Relaxed point defects in TeSeBe2 (I-42d)

Each is one defect in a periodic cell, named by the atoms that it adds and removes. Nearby atoms may have rearranged, and its site needn't be the most stable one. Unless it was free, the lattice is the bulk crystal's, which may come from another functional.

Sb in place of one Te atom (Be24SbSe12Te11, charge -1), loosely relaxed in r2SCAN+rVV10:
48
Lattice="2.6976 -8.0927 -5.3897 2.6976 8.0927 -5.3897 8.0927 -2.6976 5.3897" pbc="T T T"
Te 5.391 -2.693 -8.091
Be 4.043 1.206 -6.752
Be 4.063 -4.208 -6.747
Be 6.743 -1.192 -6.75
Se 5.399 -5.387 -5.378
Te 8.105 -2.689 -5.405
Se 5.391 0.004 -5.399
Be 4.166 -6.787 -4.079
Be 6.602 -4.039 -4.054
Be 12.013 -4.005 -4.079
Be 6.591 1.356 -4.053
Be 4.19 -1.34 -4.049
Be 9.601 -1.342 -4.039
Be 4.197 4.059 -4.045
Se 5.398 -8.091 -2.69
Te 2.708 -5.393 -2.699
Te 8.09 -5.39 -2.688
Se 5.388 -2.7 -2.703
Se 10.778 -2.698 -2.688
Te 2.704 0.001 -2.697
Te 8.083 0.006 -2.694
Se 5.39 2.694 -2.703
Te 8.085 5.407 -2.687
Be 6.74 -1.508 -1.352
Be 9.442 1.518 -1.351
Be 6.752 3.887 -1.355
Be 9.478 -9.305 -1.319
Be 6.749 -6.916 -1.344
Be 4.023 -3.886 -1.34
Be 9.437 -3.879 -1.342
Be 1.31 -1.474 -1.323
Be 4.034 1.512 -1.345
Se 8.09 -8.089 -0.001
Te 5.395 -5.397 -0.025
Te 10.791 -5.402 -0.017
Se 2.693 -2.694 -0.004
Se 8.082 -2.696 0.009
Te 5.39 -0.005 -0.019
Te 10.787 0.003 -0.002
Se 8.084 2.693 -0.005
Be 9.284 -6.748 1.35
Be 3.885 -1.353 1.35
Be 6.892 1.354 1.333
Be 6.876 -4.046 1.358
Be 9.289 -1.34 1.36
Se 8.088 -5.398 2.676
Se 8.086 0.019 2.675
Sb 8.087 -2.698 5.374

Sb in place of one Te atom (Be24SbSe12Te11, charge +1, atomic moments summing to 1.2 μB), loosely relaxed in r2SCAN+rVV10:
48
Lattice="2.6976 -8.0927 -5.3897 2.6976 8.0927 -5.3897 8.0927 -2.6976 5.3897" pbc="T T T"
Sb 5.447 0 -10.723
Te 5.407 -2.649 -8.121
Te 5.395 2.688 -8.088
Be 4.041 -4.172 -6.751
Be 6.736 -1.164 -6.733
Be 4.044 1.183 -6.746
Se 5.423 -5.33 -5.402
Te 8.095 -2.687 -5.415
Se 5.372 0.007 -5.372
Se 10.79 0.005 -5.372
Se 5.398 5.383 -5.356
Be 4.265 -6.701 -4.081
Be 11.902 -4.084 -4.096
Be 6.608 -4.007 -4.045
Be 4.189 -1.356 -4.034
Be 9.575 -1.344 -4.049
Be 6.591 1.349 -4.042
Be 4.185 4.027 -4.044
Se 5.403 -8.083 -2.686
Te 8.091 -5.38 -2.692
Se 5.385 -2.688 -2.689
Se 10.789 -2.691 -2.723
Te 2.658 0.021 -2.651
Te 8.085 -0.001 -2.691
Se 5.381 2.689 -2.7
Se 10.786 2.687 -2.701
Te 8.11 5.377 -2.671
Be 9.381 -9.229 -1.388
Be 6.752 -6.885 -1.361
Be 4.06 -3.9 -1.364
Be 9.442 -3.883 -1.354
Be 1.392 -1.606 -1.389
Be 9.435 1.485 -1.353
Be 6.722 3.882 -1.356
Be 6.743 -1.503 -1.349
Be 4.046 1.52 -1.336
Te 5.396 -5.397 -0.001
Te 10.791 -5.38 -0.006
Se 8.092 -2.695 -0.007
Te 5.384 -0.008 -0.008
Te 10.785 -0.008 -0.011
Se 8.056 2.658 -0.017
Be 9.31 -6.747 1.339
Be 6.906 -4.044 1.333
Be 9.278 -1.352 1.338
Be 6.858 1.344 1.344
Be 3.9 -1.333 1.356
Se 8.097 0.001 2.704

Sb in place of one Te atom (Be24SbSe12Te11, charge +3), relaxed in r2SCAN+rVV10:
48
Lattice="2.6976 -8.0927 -5.3897 2.6976 8.0927 -5.3897 8.0927 -2.6976 5.3897" pbc="T T T"
Te 5.427 -2.576 -8.149
Te 5.393 2.686 -8.077
Be 4.019 -4.167 -6.752
Be 4.047 1.172 -6.751
Be 6.734 -1.123 -6.718
Se 5.42 -5.299 -5.396
Te 8.083 -2.67 -5.409
Te 8.089 2.699 -5.368
Se 5.345 0.018 -5.338
Se 5.405 5.363 -5.322
Be 4.29 -6.691 -4.078
Be 11.829 -4.113 -4.116
Be 9.568 -1.322 -4.074
Be 6.609 -3.985 -4.047
Be 4.204 -1.39 -4.034
Be 6.583 1.354 -4.037
Be 4.185 4.003 -4.035
Se 10.808 -2.669 -2.762
Se 5.418 -8.07 -2.656
Te 8.103 -5.362 -2.688
Se 5.386 -2.681 -2.666
Te 8.075 -0.008 -2.696
Se 5.37 2.679 -2.673
Se 10.798 2.659 -2.717
Te 8.133 5.358 -2.661
Te 2.593 0.025 -2.591
Be 9.324 -9.207 -1.412
Be 6.763 -6.853 -1.369
Be 4.077 -3.916 -1.382
Be 9.446 -3.862 -1.373
Be 1.411 -1.723 -1.412
Be 9.436 1.459 -1.374
Be 6.7 3.895 -1.365
Be 6.748 -1.497 -1.349
Be 4.038 1.52 -1.32
Se 8.099 -8.078 0.016
Te 10.793 -5.35 -0.012
Se 8.096 -2.689 -0.01
Sb 0.17 -0.057 0.047
Te 5.375 -0.018 0.013
Te 10.788 -0.01 -0.005
Se 8.051 2.646 -0.038
Be 9.329 -6.766 1.313
Be 6.928 -4.051 1.314
Be 9.264 -1.359 1.329
Be 6.836 1.35 1.333
Be 3.894 -1.321 1.362
Se 8.097 -0.008 2.732

Sb in place of one Te atom (Be24SbSe12Te11, atomic moments summing to 0.6 μB), loosely relaxed in r2SCAN+rVV10:
48
Lattice="2.6976 -8.0927 -5.3897 2.6976 8.0927 -5.3897 8.0927 -2.6976 5.3897" pbc="T T T"
Te 5.4 -2.64 -8.13
Be 4.051 -4.171 -6.757
Be 6.746 -1.17 -6.746
Be 4.044 1.203 -6.744
Se 5.412 -5.355 -5.409
Te 2.704 -2.697 -5.398
Te 8.098 -2.691 -5.413
Se 5.394 0.009 -5.397
Se 10.784 0.003 -5.371
Sb 2.745 7.993 -5.348
Be 4.184 -6.712 -4.092
Be 6.602 -4.029 -4.051
Be 11.89 -4.009 -4.086
Be 4.194 4.059 -4.059
Be 4.203 -1.34 -4.048
Be 9.574 -1.344 -4.033
Be 6.591 1.355 -4.047
Se 5.396 -8.086 -2.708
Te 2.705 -5.39 -2.695
Te 8.09 -5.389 -2.69
Se 5.395 -2.699 -2.703
Se 10.758 -2.688 -2.681
Te 2.711 -0.003 -2.695
Te 8.081 0.009 -2.687
Se 5.382 2.701 -2.708
Te 8.12 5.375 -2.658
Be 6.742 -6.897 -1.357
Be 4.051 -3.892 -1.352
Be 1.35 -1.516 -1.361
Be 6.742 -1.509 -1.352
Be 4.038 1.514 -1.351
Be 9.443 1.51 -1.355
Be 9.394 -9.24 -1.345
Be 9.432 -3.887 -1.334
Be 6.73 3.876 -1.348
Te 5.396 -5.397 -0.01
Se 2.726 -2.703 0.009
Se 8.085 -2.697 0.005
Te 5.39 -0.007 -0.013
Te 10.783 0.004 -0.008
Se 8.059 2.662 -0.001
Be 6.904 -4.059 1.346
Be 9.301 -6.744 1.353
Be 9.3 -1.359 1.35
Be 3.901 -1.343 1.353
Be 6.871 1.334 1.352
Se 8.099 -5.41 2.675
Se 8.1 -0.021 2.714
